Relaxed structures: Y2CH2

In Y2CH2, every Y atom was replaced by Sc, La or Lu. Each began in the structure of Y2CH2, and the atoms and the lattice relaxed within its symmetry.

Lu2CH2 (I-4m2), held on the lattice of Y2CH2, relaxed in r2SCAN (VASP):
{"group": "I-4m2", "cell": {"a": 4.155, "c": 12.554}, "sites": [["C", "2b", 0, 0, 0.5], ["H", "2a", 0, 0, 0], ["H", "2c", 0, 0.5, 0.25], ["Lu", "4f", 0, 0.5, 0.0757]]}

Lu2CH2 (I-4m2), held on the lattice of Y2CH2, relaxed in PBEsol (VASP):
{"group": "I-4m2", "cell": {"a": 4.088, "c": 12.577}, "sites": [["C", "2b", 0, 0, 0.5], ["H", "2a", 0, 0, 0], ["H", "2c", 0, 0.5, 0.25], ["Lu", "4f", 0, 0.5, 0.0767]]}
